Relaxed structures from a DFT study of Ga on Al's site next to interstitial O in Al2O3 (R-3c)

They can include metastable forms, forms that only their symmetry keeps from distorting, and reference structures, such as a clean host or a free molecule. Many lattices were held, and may come from another functional. Learned potentials proposed many of the starting structures, and made any amorphous part.

A supercell with the defect (75 Al, 1 Ga and 115 O atoms), relaxed in r2SCAN:
191
Lattice="4.7596 10.9917 -4.3321 7.1393 -9.6178 -4.3321 -11.8989 -1.374 -4.3321" pbc="T T T"
Al 0.001 -0.005 -11.074
Al 0.005 -2.762 -10.601
Al -2.388 1.369 -10.579
Al 2.378 1.369 -10.587
O -0.906 -4.142 -9.759
O -3.058 -2.915 -9.844
O -0.714 -1.269 -9.767
O -3.112 2.869 -9.753
O -3.112 5.386 -9.752
O -3.108 -5.408 -9.749
O 1.651 -2.855 -9.747
O 4.029 -1.257 -9.742
O -3.321 -0.008 -9.722
O 1.457 -0.001 -9.744
O 6.218 0.005 -9.746
O -0.732 1.257 -9.746
O 4.028 1.265 -9.746
O 1.651 2.85 -9.742
O -0.927 4.105 -9.743
Al -2.343 -1.423 -8.966
Al -4.758 -5.514 -8.903
Al 0.009 -5.499 -8.907
Al 2.381 -1.372 -8.902
Al 7.137 -1.376 -8.907
Al -0.001 2.739 -8.9
Al -4.758 2.815 -8.903
Al 4.754 2.751 -8.907
Al -2.394 6.865 -8.9
Al -4.83 0.151 -8.466
Al -4.765 -8.262 -8.419
Al -2.373 -4.151 -8.435
Al 2.385 -4.118 -8.422
Al 0.004 0.002 -8.423
Al 4.757 0.004 -8.422
Al 9.52 -0.003 -8.426
Al -2.376 4.13 -8.422
Al 2.374 4.12 -8.423
Al -4.761 8.249 -8.424
O -3.923 -1.958 -8.032
O -3.838 -9.628 -7.58
O -6.417 -8.364 -7.578
O -1.651 -8.359 -7.58
O -4.034 -6.805 -7.571
O 0.729 -6.759 -7.582
O -6.228 -5.513 -7.585
O -1.454 -5.508 -7.581
O 3.303 -5.488 -7.573
O -4.026 -4.34 -7.57
O 0.738 -4.241 -7.581
O 5.489 -4.227 -7.577
O -1.61 -2.655 -7.615
O -6.44 -2.645 -7.562
O 3.11 -2.632 -7.58
O 7.862 -2.642 -7.601
O 0.926 -1.371 -7.581
O 5.681 -1.371 -7.583
O 10.451 -1.38 -7.601
O -6.46 -0.081 -7.607
O -1.657 -0.098 -7.609
O 3.109 -0.107 -7.578
O 7.868 -0.111 -7.585
O 0.729 1.486 -7.58
O 5.481 1.5 -7.591
O 10.241 1.479 -7.572
O -4.034 1.596 -7.595
O 8.055 2.745 -7.575
O -6.229 2.772 -7.579
O -1.456 2.757 -7.579
O 3.296 2.754 -7.582
O 0.726 4.012 -7.58
O 5.479 4.022 -7.583
O -4.033 4.059 -7.59
O -6.409 5.612 -7.587
O -1.654 5.608 -7.579
O 3.105 5.613 -7.586
O -3.84 6.88 -7.579
O 0.917 6.873 -7.583
O -6.408 8.134 -7.586
O -1.659 8.125 -7.566
O -4.029 9.73 -7.578
O -4.015 -0.795 -7.153
Al 9.519 -2.76 -6.766
Al 7.126 1.369 -6.756
Al -7.151 -6.877 -6.741
Al -2.378 -6.882 -6.739
Al 2.375 -6.859 -6.73
Al -4.815 -2.881 -6.718
Al 0.019 -2.759 -6.75
Al 4.761 -2.742 -6.738
Al -7.149 1.391 -6.737
Al -2.385 1.402 -6.737
Al 2.379 1.378 -6.736
Al -4.76 5.514 -6.737
Al -0.004 5.498 -6.739
Al 4.754 5.506 -6.742
Al -2.382 9.621 -6.735
Al -4.758 -5.553 -6.258
Al -0.005 -5.496 -6.259
Al 4.758 -5.493 -6.252
Al -7.144 -1.37 -6.251
Al 2.382 -1.37 -6.254
Al 7.139 -1.365 -6.259
Al -9.523 2.742 -6.258
Al -4.757 2.771 -6.256
Al 0.001 2.755 -6.254
Al 4.747 2.764 -6.266
Al -2.381 6.876 -6.253
Al 2.373 6.875 -6.261
Al 7.138 6.882 -6.263
Al 2.379 -9.605 -6.248
Ga -2.339 -1.335 -6.139
O 6.367 0.156 -5.46
O 4.03 -9.726 -5.41
O 1.646 -8.126 -5.404
O 6.408 -8.135 -5.408
O -0.923 -6.87 -5.417
O 3.835 -6.864 -5.404
O -3.109 -5.624 -5.409
O 1.646 -5.605 -5.415
O 6.408 -5.613 -5.412
O -5.502 -4.055 -5.412
O -0.734 -4.002 -5.421
O 4.034 -4.007 -5.413
O -3.348 -2.79 -5.433
O 1.471 -2.755 -5.419
O -8.07 -2.748 -5.411
O 6.226 -2.739 -5.405
O -10.248 -1.481 -5.41
O -5.538 -1.521 -5.354
O -0.64 -1.477 -5.384
O 4.031 -1.483 -5.414
O -7.871 0.116 -5.412
O 1.66 0.119 -5.411
O -10.443 1.368 -5.416
O -5.68 1.376 -5.422
O -0.912 1.384 -5.413
O 3.831 1.388 -5.421
O -7.869 2.636 -5.415
O 1.649 2.644 -5.415
O -3.106 2.676 -5.412
O 6.403 2.692 -5.427
O -5.484 4.241 -5.413
O -0.729 4.24 -5.413
O 4.024 4.244 -5.419
O -3.301 5.511 -5.408
O 1.456 5.499 -5.422
O 6.208 5.52 -5.421
O -0.732 6.761 -5.42
O 4.025 6.767 -5.425
O 1.649 8.36 -5.421
O 6.408 8.359 -5.417
O 3.836 9.621 -5.416
O -3.1 0.219 -5.314
Al 4.755 -8.242 -4.565
Al -2.382 -4.136 -4.573
Al 2.381 -4.124 -4.576
Al -9.518 0.001 -4.57
Al -4.78 0.003 -4.556
Al 4.751 0.009 -4.577
Al -2.379 4.14 -4.57
Al 2.375 4.128 -4.576
Al 4.76 8.249 -4.578
Al 0.024 0.033 -4.549
Al 2.373 -6.87 -4.087
Al 4.753 -2.753 -4.092
Al -4.781 -2.743 -4.072
Al 0.014 -2.743 -4.083
Al -7.143 1.376 -4.09
Al -2.383 1.403 -4.06
Al 2.388 1.385 -4.089
Al -0.003 5.497 -4.095
Al 4.75 5.506 -4.095
O 0.919 -4.117 -3.253
O -1.657 -2.847 -3.267
O 0.918 4.124 -3.251
O 3.104 5.384 -3.26
O 3.1 -5.384 -3.25
O 3.104 -2.86 -3.249
O -4.027 -1.258 -3.25
O 0.738 -1.256 -3.235
O -6.221 0.008 -3.24
O -1.448 0.011 -3.238
O 3.295 0.004 -3.248
O -4.04 1.279 -3.218
O 0.735 1.272 -3.244
O -1.647 2.871 -3.238
O 3.102 2.87 -3.248
Al -2.378 -1.365 -2.404
Al 2.383 -1.369 -2.403
Al 0.003 2.754 -2.4
Al 0.003 0.001 -1.916
